Relaxed structures from a DFT study of a stack of α-In2Se3-type In2S3 (fourfold side up), α-In2Se3-type In2S3 (fourfold side down) and α-In2Se3-type In2S3 (fourfold side down) (bottom to top) in AcBbA BaAcB AbBcA stacking; sites lettered from the bottom, anions in capitals

They can include metastable forms, forms that only their symmetry keeps from distorting, and reference structures, such as a clean host or a free molecule. Many lattices were held, and may come from another functional.

A free-standing sheet (6 In and 9 S atoms), relaxed in r2SCAN+rVV10:
15
Lattice="3.3495 -1.9338 0 3.3495 1.9338 0 0 0 40" pbc="T T F"
S 0 0 7.43
In 4.466 0 8.633
S 2.233 0 10.263
In 2.233 0 12.647
S 0 0 13.79
S 2.233 0 16.839
In 0 0 17.978
S 0 0 20.365
In 4.466 0 21.988
S 2.233 0 23.192
S 0 0 26.199
In 2.233 0 27.338
S 2.233 0 29.724
In 4.466 0 31.351
S 0 0 32.557

A free-standing sheet (6 In and 9 S atoms), relaxed in rev-vdW-DF2:
15
Lattice="3.3693 -1.9453 0 3.3693 1.9453 0 0 0 40" pbc="T T F"
S 0 0 7.399
In 4.492 0 8.621
S 2.246 0 10.247
In 2.246 0 12.652
S 0 0 13.817
S 2.246 0 16.821
In 0 0 17.98
S 0 0 20.391
In 4.492 0 22.008
S 2.246 0 23.235
S 0 0 26.16
In 2.246 0 27.318
S 2.246 0 29.728
In 4.492 0 31.35
S 0 0 32.577

A free-standing sheet (6 In and 9 S atoms), relaxed in optB86b-vdW:
15
Lattice="3.3621 -1.9411 0 3.3621 1.9411 0 0 0 40" pbc="T T F"
S 0 0 7.397
In 4.483 0 8.62
S 2.241 0 10.247
In 2.241 0 12.65
S 0 0 13.818
S 2.241 0 16.818
In 0 0 17.98
S 0 0 20.388
In 4.483 0 22.006
S 2.241 0 23.235
S 0 0 26.162
In 2.241 0 27.323
S 2.241 0 29.731
In 4.483 0 31.353
S 0 0 32.581

A free-standing sheet (6 In and 9 S atoms), relaxed in LDA:
15
Lattice="3.3121 -1.9122 0 3.3121 1.9122 0 0 0 40" pbc="T T F"
S 0 0 7.67
In 4.416 0 8.876
S 2.208 0 10.467
In 2.208 0 12.839
S 0 0 13.99
S 2.208 0 16.867
In 0 0 18.013
S 0 0 20.39
In 4.416 0 21.974
S 2.208 0 23.187
S 0 0 25.988
In 2.208 0 27.133
S 2.208 0 29.51
In 4.416 0 31.097
S 0 0 32.307
